Relaxed structures: P-6m2 MoC(10-11) on P42/n Ag4SiO4(101)

6 cells of MoC(10-11) on 1 of Ag4SiO4(101), with [10-1-2] along [010]; the film is strained by +0.3% and −2.2% in the plane and +1.0% along its normal. The learned potential PET-MAD placed the film on the substrate, for up to three pairs of terminations. DFT then relaxed up to 6 Å on each side of the interface, with the rest of the substrate held and the rest of the film rigid, and the same atoms of each slab alone.

The interface (48 Ag, 42 C, 42 Mo, 48 O and 12 Si atoms), relaxed in r2SCAN+rVV10:
192
Lattice="7.3961 0 0 0 8.7504 0 0 0 50.4" pbc="T T F"
O 0.759 3.264 7.295
Ag 1.616 1.443 7.479
Ag 5.052 5.008 7.529
O 2.464 8.317 7.649
O 4.976 0.315 8.15
Ag 4.138 2.467 8.241
Ag 0.98 6.978 8.23
O 7.091 5.389 8.556
Si 0.152 3.791 8.681
Si 3.741 8.165 8.683
O 4.182 6.602 8.818
O 6.176 2.993 9.114
Ag 2.92 4.978 9.384
Ag 6.529 0.443 9.562
O 1.25 3.72 9.909
O 3.211 8.69 10.168
Ag 2.342 1.916 10.278
Ag 6.147 6.161 10.383
Ag 5.088 3.384 10.925
O 0.452 0.692 11.212
Ag 1.316 7.492 11.322
O 2.425 5.73 11.67
Ag 4.534 0.236 11.786
O 4.966 6.502 12.145
Ag 0.804 4.439 12.21
O 6.903 2.802 12.571
Si 0 1.245 12.683
Si 3.698 5.62 12.683
O 4.191 4.064 12.795
O 6.14 0.334 13.203
Ag 2.895 2.44 13.207
Ag 6.593 6.607 13.537
O 1.256 1.167 13.729
O 3.205 6.187 14.137
Ag 2.408 8.172 14.065
Ag 6.106 3.588 14.395
Ag 4.989 0.779 14.923
O 0.493 6.93 15.181
Ag 1.29 4.945 15.253
O 2.442 3.2 15.589
Ag 4.501 6.51 15.78
Ag 0.803 1.926 16.11
O 4.954 4.033 16.115
O 6.903 0.303 16.523
Si 3.698 3.121 16.635
Si 0 7.497 16.635
O 4.191 1.565 16.747
O 6.14 6.585 17.155
Ag 2.895 8.692 17.16
Ag 6.593 4.108 17.49
O 1.256 7.418 17.682
Ag 2.408 5.673 18.017
O 3.205 3.688 18.089
Ag 6.106 1.089 18.347
Ag 4.989 7.03 18.875
O 0.493 4.431 19.133
Ag 1.29 2.446 19.205
O 2.442 0.701 19.541
Ag 4.501 4.011 19.733
O 4.954 1.534 20.068
Ag 0.803 8.178 20.063
O 6.903 6.555 20.475
Si 3.698 0.623 20.587
Si 0 4.998 20.587
O 4.191 7.816 20.7
O 6.14 4.086 21.107
Ag 2.895 6.193 21.112
Ag 6.593 1.609 21.442
O 1.256 4.919 21.634
O 3.205 1.189 22.042
Ag 2.408 3.174 21.97
Ag 6.106 7.341 22.3
Ag 4.989 4.531 22.828
O 0.493 1.933 23.086
Ag 1.29 8.698 23.158
O 2.442 6.953 23.494
Ag 4.501 1.512 23.685
Ag 0.803 5.679 24.015
O 4.954 7.786 24.02
O 6.903 4.056 24.428
Si 0 2.499 24.54
Si 3.698 6.874 24.54
O 4.191 5.317 24.652
O 6.165 1.572 25.114
Ag 2.866 3.763 25.136
Ag 6.938 7.976 25.327
O 1.29 2.39 25.564
Ag 2.269 0.591 25.866
O 3.182 7.481 25.981
Ag 6.122 5.216 26.299
Ag 4.911 2.303 26.755
Ag 1.359 6.264 26.85
Ag 4.897 7.552 27.308
Ag 0.73 3.718 27.384
O 6.951 7.873 27.811
O 3.256 3.061 27.967
O 3.323 5.77 28.051
O 6.903 1.763 28.168
Si 7.17 0.333 28.868
Si 3.484 4.4 28.878
Ag 7.025 5.883 29.191
O 1.25 0.188 29.54
Ag 3.437 1.485 29.6
O 4.939 4.335 29.608
Ag 3.352 7.359 29.633
Ag 7.166 3.154 29.813
O 6.006 0.121 30.076
O 2.318 4.404 30.094
Mo 1.873 0.101 31.506
Mo 5.544 4.51 31.522
Mo 1.845 5.907 31.537
Mo 5.582 7.385 31.534
Mo 5.561 1.547 31.566
Mo 1.896 2.998 31.59
C 3.961 0.092 31.89
C 0.303 1.568 31.905
C 4.02 2.995 31.922
C 0.242 4.45 31.87
C 3.988 5.944 31.901
C 0.312 7.372 31.883
Mo 7.224 0.089 33.406
Mo 3.511 1.551 33.427
Mo 7.199 3.009 33.424
Mo 3.524 4.474 33.416
Mo 7.203 5.935 33.41
Mo 3.506 7.379 33.411
C 1.927 0.091 33.727
C 5.627 1.543 33.718
C 1.922 3.013 33.723
C 5.623 4.475 33.743
C 1.921 5.923 33.698
C 5.625 7.386 33.703
Mo 5.146 0.09 35.299
Mo 1.442 1.549 35.307
Mo 5.14 3.014 35.309
Mo 1.446 4.471 35.3
Mo 5.14 5.928 35.307
Mo 1.44 7.386 35.302
C 7.269 0.091 35.615
C 3.567 1.553 35.616
C 7.268 3.01 35.618
C 3.569 4.47 35.617
C 7.266 5.931 35.61
C 3.566 7.383 35.611
Mo 3.073 0.094 37.186
Mo 6.771 1.552 37.186
Mo 3.073 3.011 37.186
Mo 6.771 4.469 37.186
Mo 3.073 5.927 37.186
Mo 6.771 7.386 37.186
C 5.199 0.095 37.506
C 1.501 1.554 37.506
C 5.199 3.012 37.506
C 1.501 4.47 37.506
C 5.199 5.929 37.506
C 1.501 7.387 37.506
Mo 1.027 0.094 39.072
Mo 4.725 1.552 39.072
Mo 1.027 3.011 39.072
Mo 4.725 4.469 39.072
Mo 1.027 5.928 39.072
Mo 4.725 7.386 39.072
C 3.163 0.093 39.384
C 6.861 1.551 39.384
C 3.163 3.009 39.384
C 6.861 4.468 39.384
C 3.163 5.926 39.384
C 6.861 7.385 39.384
Mo 6.37 0.094 40.975
Mo 2.671 1.552 40.975
Mo 6.37 3.01 40.975
Mo 2.671 4.469 40.975
Mo 6.37 5.927 40.975
Mo 2.671 7.386 40.975
C 1.093 0.092 41.258
C 4.791 1.55 41.258
C 1.093 3.009 41.258
C 4.791 4.467 41.258
C 1.093 5.926 41.258
C 4.791 7.384 41.258
Mo 4.261 0.096 42.839
Mo 0.563 1.554 42.839
Mo 4.261 3.012 42.839
Mo 0.563 4.471 42.839
Mo 4.261 5.929 42.839
Mo 0.563 7.388 42.839
C 6.462 0.095 43.08
C 2.764 1.554 43.08
C 6.462 3.012 43.08
C 2.764 4.471 43.08
C 6.462 5.929 43.08
C 2.764 7.387 43.08

The strained slab of P-6m2 MoC(10-11) alone (42 C and 42 Mo atoms), relaxed in r2SCAN+rVV10:
84
Lattice="7.3961 0 0 0 8.7504 0 0 0 25.6" pbc="T T F"
Mo 1.923 0.101 7.048
Mo 5.621 1.559 7.048
Mo 1.923 3.018 7.048
Mo 5.621 4.476 7.048
Mo 1.923 5.934 7.048
Mo 5.621 7.393 7.048
C 4.073 0.101 7.291
C 0.375 1.559 7.291
C 4.073 3.018 7.291
C 0.375 4.476 7.291
C 4.073 5.934 7.291
C 0.375 7.393 7.291
Mo 7.258 0.101 8.873
Mo 3.56 1.559 8.873
Mo 7.258 3.018 8.873
Mo 3.56 4.476 8.873
Mo 7.258 5.934 8.873
Mo 3.56 7.393 8.873
C 1.983 0.101 9.146
C 5.681 1.559 9.146
C 1.983 3.018 9.146
C 5.681 4.476 9.146
C 1.983 5.934 9.146
C 5.681 7.393 9.146
Mo 5.183 0.101 10.75
Mo 1.485 1.559 10.75
Mo 5.183 3.018 10.75
Mo 1.485 4.476 10.75
Mo 5.183 5.934 10.75
Mo 1.485 7.393 10.75
C 7.312 0.101 11.055
C 3.614 1.559 11.055
C 7.312 3.018 11.055
C 3.614 4.476 11.055
C 7.312 5.934 11.055
C 3.614 7.393 11.055
Mo 3.112 0.101 12.631
Mo 6.811 1.559 12.631
Mo 3.112 3.017 12.631
Mo 6.811 4.476 12.631
Mo 3.112 5.934 12.631
Mo 6.811 7.392 12.631
C 5.238 0.102 12.951
C 1.54 1.56 12.951
C 5.238 3.019 12.951
C 1.54 4.477 12.951
C 5.238 5.935 12.951
C 1.54 7.394 12.951
Mo 1.066 0.101 14.518
Mo 4.764 1.559 14.518
Mo 1.066 3.017 14.518
Mo 4.764 4.476 14.518
Mo 1.066 5.934 14.518
Mo 4.764 7.393 14.518
C 3.202 0.099 14.83
C 6.9 1.558 14.83
C 3.202 3.016 14.83
C 6.9 4.475 14.83
C 3.202 5.933 14.83
C 6.9 7.391 14.83
Mo 6.409 0.1 16.42
Mo 2.711 1.559 16.42
Mo 6.409 3.017 16.42
Mo 2.711 4.476 16.42
Mo 6.409 5.934 16.42
Mo 2.711 7.392 16.42
C 1.133 0.099 16.704
C 4.831 1.557 16.704
C 1.133 3.016 16.704
C 4.831 4.474 16.704
C 1.133 5.932 16.704
C 4.831 7.391 16.704
Mo 4.301 0.102 18.284
Mo 0.602 1.561 18.284
Mo 4.301 3.019 18.284
Mo 0.602 4.478 18.284
Mo 4.301 5.936 18.284
Mo 0.602 7.394 18.284
C 6.501 0.102 18.526
C 2.803 1.56 18.526
C 6.501 3.019 18.526
C 2.803 4.477 18.526
C 6.501 5.936 18.526
C 2.803 7.394 18.526

The interface (48 Ag, 42 C, 42 Mo, 48 O and 12 Si atoms), relaxed in r2SCAN+rVV10:
192
Lattice="7.3961 0 0 0 8.7504 0 0 0 50.4" pbc="T T F"
Ag 6.712 8.604 7.089
O 0.667 3.166 7.24
Ag 1.577 1.387 7.425
O 2.452 8.267 7.584
O 4.871 0.406 8.1
Ag 1.083 6.804 8.074
Ag 4.123 2.648 8.255
O 7.098 5.382 8.496
Si 0.122 3.794 8.622
O 4.222 6.611 8.745
Si 3.706 8.124 8.659
O 6.191 2.985 9.151
Ag 2.97 5.006 9.299
Ag 6.347 0.577 9.718
O 1.305 3.734 9.797
O 3.192 8.706 10.12
Ag 2.32 1.918 10.205
Ag 6.059 6.109 10.266
Ag 5.09 3.403 10.927
O 0.46 0.684 11.207
Ag 1.295 7.472 11.318
O 2.426 5.729 11.655
Ag 4.45 0.204 11.836
Ag 0.807 4.42 12.13
O 4.973 6.487 12.111
O 6.903 2.802 12.557
Si 0 1.245 12.669
Si 3.698 5.62 12.669
O 4.191 4.064 12.781
O 6.14 0.334 13.189
Ag 2.895 2.44 13.194
Ag 6.593 6.607 13.524
O 1.256 1.167 13.716
O 3.205 6.187 14.124
Ag 2.408 8.172 14.051
Ag 6.106 3.588 14.381
Ag 4.989 0.779 14.909
Ag 1.29 4.945 15.24
O 0.493 6.93 15.167
O 2.442 3.2 15.575
Ag 4.501 6.51 15.767
Ag 0.803 1.926 16.097
O 4.954 4.033 16.102
O 6.903 0.303 16.51
Si 3.698 3.121 16.622
Si 0 7.497 16.622
O 4.191 1.565 16.734
O 6.14 6.585 17.142
Ag 2.895 8.692 17.146
Ag 6.593 4.108 17.476
O 1.256 7.418 17.668
Ag 2.408 5.673 18.004
O 3.205 3.688 18.076
Ag 6.106 1.089 18.334
Ag 4.989 7.03 18.862
O 0.493 4.431 19.12
Ag 1.29 2.446 19.192
O 2.442 0.701 19.528
Ag 4.501 4.011 19.719
Ag 0.803 8.178 20.05
O 4.954 1.534 20.054
O 6.903 6.555 20.462
Si 3.698 0.623 20.574
Si 0 4.998 20.574
O 4.191 7.816 20.686
O 6.14 4.086 21.094
Ag 2.895 6.193 21.099
Ag 6.593 1.609 21.429
O 1.256 4.919 21.621
O 3.205 1.189 22.029
Ag 2.408 3.174 21.956
Ag 6.106 7.341 22.286
Ag 4.989 4.531 22.814
O 0.493 1.933 23.072
Ag 1.29 8.698 23.145
O 2.442 6.953 23.48
Ag 4.501 1.512 23.672
Ag 0.803 5.679 24.002
O 4.954 7.786 24.007
O 6.903 4.056 24.415
Si 0 2.499 24.527
Si 3.698 6.874 24.527
O 4.191 5.317 24.639
O 6.173 1.543 25.053
Ag 2.817 3.777 25.129
Ag 6.917 7.954 25.283
O 1.246 2.451 25.588
Ag 2.143 0.551 25.911
O 3.203 7.404 25.998
Ag 6.183 5.192 26.179
Ag 4.997 2.377 26.581
Ag 1.188 6.438 26.809
Ag 4.791 8.207 27.109
O 6.268 0.555 28.085
O 3.81 3.213 28.051
O 5.21 5.581 28.101
O 1.605 0.614 28.241
O 2.532 5.481 28.36
Si 3.952 4.716 28.635
Si 0.183 0.913 28.911
Ag 1.254 3.841 28.941
Ag 7.026 5.978 29.338
Ag 3.461 1.467 29.42
O 0.002 2.362 29.731
Ag 2.247 7.401 29.664
Ag 5.002 7.789 29.801
O 4.036 4.56 30.301
O 0.175 0.064 30.356
Mo 7.247 1.587 31.727
Mo 3.583 0.17 31.833
Mo 3.59 3.095 31.753
Mo 7.273 4.539 31.799
Mo 3.602 5.988 31.755
Mo 7.235 7.427 31.781
C 2.004 1.615 32.09
C 5.741 3.087 32.113
C 1.979 4.518 32.086
C 2.052 7.447 32.096
C 5.686 0.158 32.171
C 5.724 5.988 32.152
Mo 1.519 0.165 33.633
Mo 5.232 1.629 33.639
Mo 1.521 3.069 33.612
Mo 5.224 4.53 33.638
Mo 1.527 5.993 33.616
Mo 5.223 7.438 33.663
C 7.336 1.618 33.943
C 3.63 3.079 33.915
C 7.338 4.544 33.93
C 3.637 5.982 33.924
C 7.341 7.449 33.932
C 3.635 0.171 33.965
Mo 6.85 0.16 35.525
Mo 3.15 1.619 35.526
Mo 6.856 3.071 35.524
Mo 3.152 4.532 35.518
Mo 6.853 5.991 35.526
Mo 3.147 7.449 35.527
C 1.581 0.161 35.832
C 5.279 1.619 35.836
C 1.581 3.079 35.825
C 5.281 4.532 35.831
C 1.58 5.989 35.826
C 5.275 7.447 35.84
Mo 4.783 0.157 37.404
Mo 1.085 1.616 37.404
Mo 4.783 3.074 37.404
Mo 1.085 4.533 37.404
Mo 4.783 5.991 37.404
Mo 1.085 7.449 37.404
C 6.909 0.159 37.724
C 3.211 1.617 37.724
C 6.909 3.076 37.724
C 3.211 4.534 37.724
C 6.909 5.992 37.724
C 3.211 7.451 37.724
Mo 2.737 0.158 39.29
Mo 6.435 1.616 39.29
Mo 2.737 3.074 39.29
Mo 6.435 4.533 39.29
Mo 2.737 5.991 39.29
Mo 6.435 7.45 39.29
C 4.873 0.156 39.602
C 1.175 1.615 39.602
C 4.873 3.073 39.602
C 1.175 4.532 39.602
C 4.873 5.99 39.602
C 1.175 7.448 39.602
Mo 0.683 0.157 41.193
Mo 4.381 1.616 41.193
Mo 0.683 3.074 41.193
Mo 4.381 4.533 41.193
Mo 0.683 5.991 41.193
Mo 4.381 7.449 41.193
C 2.803 0.156 41.476
C 6.501 1.614 41.476
C 2.803 3.073 41.476
C 6.501 4.531 41.476
C 2.803 5.989 41.476
C 6.501 7.448 41.476
Mo 5.971 0.159 43.057
Mo 2.273 1.618 43.057
Mo 5.971 3.076 43.057
Mo 2.273 4.535 43.057
Mo 5.971 5.993 43.057
Mo 2.273 7.451 43.057
C 0.775 0.159 43.298
C 4.474 1.617 43.298
C 0.775 3.076 43.298
C 4.474 4.534 43.298
C 0.775 5.993 43.298
C 4.474 7.451 43.298
